Be2SrAs2 (P-3m1)

Be2SrAs2 was modelled from Ba2SrAs2 (P-3m1; itself a constructed crystal) by replacing Ba by Be.

r2SCAN: meta-GGA DFT (VASP), gave the structure
HSE06: hybrid DFT (VASP), relaxed for itself

Computing times, on virtual CPUs of a shared Intel Xeon server
Method | k-points | One run
r2SCAN (VASP) | 7×7×4 | not given
GLLB-SC (GPAW) | 7×7×4 | 29 s on 2 CPUs
HSE06 (VASP) | 4×4×2 | not given
HSE12 (VASP) | 4×4×2 | not given
One run is the wall time to compute the 5-atom cell from scratch, at fixed geometry with those k-points, plus any analysis of its bands, orbitals and charges, which differs between methods. Semilocal runs correct the energies, forces and stresses of HSE06 (VASP) and HSE12 (VASP) for a coarse k-mesh, and a single run's time leaves them out.

The cell's proportions changed by 40% as it relaxed. A mobility here is the drift mobility that phonons alone allow, with no impurities, defects or alloy disorder; a Hall mobility can be 0.6 to 2 times that. It is from the Boltzmann equation at the r2SCAN geometry, with bands fitted to a separate HSE06 run and spin–orbit coupling added. The phonons and couplings are PBEsol's, as the program for them takes no meta-GGA. The phonons are adjusted to match the speeds of sound and zone-centre vibrations of r2SCAN (VASP), and PBEsol's permittivity is lowered by a rule tuned to measured ones. In tests with r2SCAN the mobility was 0.7 to 1.2 times the highest measured one for the purest crystals (Si, Ge, GaAs and InP). Across 33 crystals this ratio was typically 1.3, as it was with PBEsol, and between 0.8 and 5 in four cases out of five. A change of under about 10% can be numerical. The HSE06 k-mesh is coarse, which can put its gap about 0.05 eV off.

Band gap (eV): r2SCAN gives 0.87, HSE06 gives 1.15
Formation energy (eV/atom): r2SCAN gives −0.727, HSE06 gives −0.702
Volume per atom (Å³): r2SCAN gives 19.19, HSE06 gives 19.00
Electron mobility at 300 K (mean over directions), in cm²/(V s): r2SCAN gives 62.7

In r2SCAN the gap is indirect; the valence edge is mainly As p. SOGGA typically makes a semiconductor's gap 1.2 eV too narrow. SOGGA in the program VASP disagrees on the band gap, giving 0.40 eV. PBEsol in the program Quantum ESPRESSO disagrees on the band gap, giving 0.50 eV.

At 0 K, r2SCAN finds no imaginary vibration at the zone centre.

The crystal is trigonal (P-3m1). Its primitive cell in extended XYZ format, in Å:
5
Lattice="3.9498 0 0 -1.9749 3.4206 0 0 0 7.1006" pbc="T T T"
As 0 2.28 5.029
As 1.975 1.14 2.072
Sr 0 0 0
Be 0 2.28 2.7
Be 1.975 1.14 4.4